Relaxed structures from a DFT study of the reaction Hf-O + HF → Hf-F + H-O of one molecule with one Hf-O bond in amorphous Hf2Si2O5N2

They can include metastable forms, forms that only their symmetry keeps from distorting, and reference structures, such as a clean host or a free molecule. Many lattices were held, and may come from another functional. Learned potentials proposed many of the starting structures, and made any amorphous part.

A cell of the film with the gas or its products, at a minimum along the reaction's path (1 F, 1 H, 20 Hf, 20 N, 50 O and 20 Si atoms), relaxed in r2SCAN+rVV10:
112
Lattice="11.4538 0.45 -0.1206 0.4542 11.0337 -0.2322 -0.1188 -0.2239 11.1051" pbc="T T T"
O 10.437 7.381 -0.18
O 4.25 10.087 -0.222
N 7.465 9.983 -0.138
Hf 5.421 0.268 -0.047
N 7.791 6.615 0.049
Si 10.428 0.789 0.068
N 4.644 7.101 0.072
Si 7.665 4.925 0.524
Hf 3.11 8.418 0.591
Hf 2.387 0.815 0.721
Si 6.182 6.874 0.789
O 9.512 1.861 0.888
Hf 10.88 3.904 0.865
O 0.726 8.653 1.052
O 0.299 0.28 1.175
O 4.235 1.366 1.248
O 3.148 4.672 1.409
O 11.601 5.551 1.431
O 8.837 4.301 1.478
N 6.279 5.272 1.465
Si 7.345 9.472 1.472
O 6.537 8.11 1.789
N 2.843 10.165 1.846
O 6.251 10.647 1.84
Hf 11.286 7.46 1.864
O 6.662 2.554 2.117
O 1.96 2.505 2.159
O 8.765 9.502 2.187
Hf 8.585 2.283 2.691
Si 2.929 3.795 2.701
Hf 0.821 10.027 2.678
O 1.652 7.001 2.801
H 1.99 1.866 2.91
O 10.558 3.538 3.033
O 4.201 8.274 3.056
Hf 5.492 1.198 3.221
O 4.319 3.104 3.242
Hf 6.063 4.291 3.213
O 10.984 9.126 3.286
Si 3.631 9.812 3.295
O 7.554 0.795 3.72
N 10.302 0.857 3.696
F 1.581 0.882 3.817
O 10.804 6.497 3.832
O 5.063 5.819 3.967
Hf 9.341 10.237 3.974
N 4.569 11.041 4.043
N 7.978 3.832 4.088
N 2.13 4.373 4.099
Hf 11.408 2.371 4.328
Hf 9.638 4.958 4.434
Si 4.522 7.278 4.378
N 2.233 9.713 4.381
Hf 1.372 6.286 4.565
O 8.161 8.863 4.793
O 5.938 2.599 5.163
O 5.657 8.068 5.171
N 3.107 7.232 5.312
N 10.366 3.429 5.706
Si 2.397 3.809 5.674
Si 2.356 8.688 5.749
Hf 2.855 0.369 5.809
O 1.838 2.261 5.766
Si 6.97 8.67 5.849
O 0.832 7.981 6.026
O 10.303 10.169 5.99
O 8.564 5.402 6.11
Hf 7.893 3.058 6.185
O 3.88 3.871 6.302
O 6.583 10.108 6.441
O 8.092 1.131 6.543
Si 5.021 2.766 6.521
O 1.551 4.995 6.476
O 9.994 7.508 6.711
Si 10.915 8.83 6.742
O 4.353 1.309 6.886
N 2.938 9.805 6.88
O 7.399 7.608 7.016
Si 8.679 6.639 7.197
Si 10.696 3.49 7.375
N 6.245 3.011 7.681
Hf 6.293 0.529 7.924
Hf 9.568 0.486 7.91
O 11.184 4.909 7.913
O 0.403 1.979 7.984
N 9.163 3.085 7.989
Si 1.134 5.25 8.109
O 11.111 9.556 8.195
O 0.746 6.764 8.451
N 8.772 5.878 8.711
N 8.462 10.924 8.691
O 5.421 10.485 8.823
Hf 3.443 9.997 8.86
O 2.247 4.644 9.051
Si 8.822 4.211 9.221
O 8.858 8.331 9.312
Si 6.02 3.208 9.435
Si 0.69 1.454 9.544
N 10.713 1.02 9.619
N 2.184 0.666 9.699
O 5.876 1.619 9.857
O 4.741 4.039 9.879
O 2.091 8.911 9.928
Si 8.64 9.81 9.937
Hf 0.336 7.915 10.038
N 7.437 3.814 10.143
Si 8.883 6.896 10.096
O 10.024 4.279 10.293
Hf 3.323 5.19 10.709
O 10.08 10.098 10.763
O 0.824 2.361 10.924
O 1.837 6.636 10.941

A cell of the film after the reaction (1 F, 1 H, 20 Hf, 20 N, 50 O and 20 Si atoms), relaxed in r2SCAN+rVV10:
112
Lattice="11.4538 0.45 -0.1206 0.4542 11.0337 -0.2322 -0.1188 -0.2239 11.1051" pbc="T T T"
O 10.435 7.402 -0.186
O 4.262 10.085 -0.155
N 7.493 9.973 -0.107
Hf 5.455 0.253 0.007
N 7.793 6.608 0.043
N 4.675 7.106 0.033
Si 10.447 0.793 0.078
Si 7.653 4.919 0.506
Hf 3.116 8.355 0.594
H 1.725 3.034 0.772
Si 6.196 6.871 0.783
O 9.534 1.867 0.904
Hf 10.767 3.973 0.862
Hf 2.453 0.667 0.957
O 0.693 8.645 1.058
O 0.332 0.269 1.156
O 4.302 1.288 1.387
O 8.772 4.274 1.508
O 3.24 4.836 1.47
N 6.27 5.269 1.461
O 11.512 5.593 1.479
Si 7.391 9.436 1.502
O 1.978 2.701 1.721
O 6.543 8.092 1.8
Hf 11.218 7.51 1.891
N 2.855 9.999 1.902
O 6.324 10.614 1.903
O 6.669 2.53 2.149
O 8.828 9.412 2.198
Si 2.917 3.795 2.628
Hf 8.601 2.266 2.722
Hf 0.831 10.024 2.695
O 1.614 7.013 2.806
O 10.552 3.51 3.014
O 4.216 8.234 3.135
O 4.29 3.099 3.215
Hf 6.058 4.279 3.207
F 1.599 1.012 3.34
Hf 5.499 1.178 3.255
O 11.015 9.132 3.343
Si 3.639 9.766 3.371
O 7.593 0.774 3.744
N 10.342 0.837 3.697
O 10.789 6.506 3.885
N 2.06 4.296 4.038
O 5.082 5.789 4.049
Hf 9.361 10.23 3.995
N 7.985 3.803 4.118
N 4.58 11.008 4.079
Hf 0.072 1.885 4.354
Hf 9.685 4.907 4.441
Si 4.517 7.244 4.449
N 2.222 9.798 4.449
Hf 1.357 6.261 4.553
O 8.108 8.909 4.79
O 5.927 2.565 5.171
N 3.066 7.237 5.334
O 5.613 8.066 5.26
Si 2.381 3.746 5.61
O 1.883 2.158 5.678
N 10.485 3.415 5.68
Si 2.329 8.701 5.796
Hf 2.922 0.332 5.891
Si 6.946 8.688 5.871
O 0.812 7.993 6.029
O 10.285 10.181 6.011
O 8.589 5.385 6.1
Hf 7.895 3.059 6.199
O 3.855 3.83 6.259
O 1.532 4.925 6.438
Si 5.021 2.763 6.53
O 6.552 10.115 6.486
O 8.085 1.139 6.584
O 9.99 7.519 6.705
Si 10.906 8.841 6.755
O 4.365 1.318 6.961
O 7.404 7.613 7.005
N 2.924 9.79 6.963
Si 8.678 6.643 7.165
Si 10.757 3.468 7.359
N 6.241 3.022 7.69
Hf 9.584 0.509 7.935
Hf 6.306 0.529 7.967
O 0.454 1.933 7.975
N 9.211 3.097 7.987
O 11.238 4.863 7.978
Si 1.171 5.238 8.087
O 11.122 9.559 8.209
O 0.753 6.749 8.431
N 8.747 5.896 8.672
N 8.478 10.928 8.715
O 5.402 10.501 8.879
O 2.345 4.693 8.99
Hf 3.41 10.076 8.95
Si 8.798 4.243 9.188
O 8.854 8.328 9.314
Si 6.016 3.185 9.446
N 10.725 1.064 9.644
Si 0.695 1.52 9.589
N 2.158 0.724 9.928
O 5.902 1.601 9.893
O 4.726 3.974 9.919
Hf 0.346 7.889 10.035
O 2.103 8.907 9.964
Si 8.659 9.803 9.951
N 7.423 3.815 10.12
Si 8.89 6.879 10.082
O 9.872 4.477 10.361
O 0.668 2.704 10.736
Hf 3.363 5.203 10.695
O 10.095 10.107 10.767
O 1.84 6.612 10.926
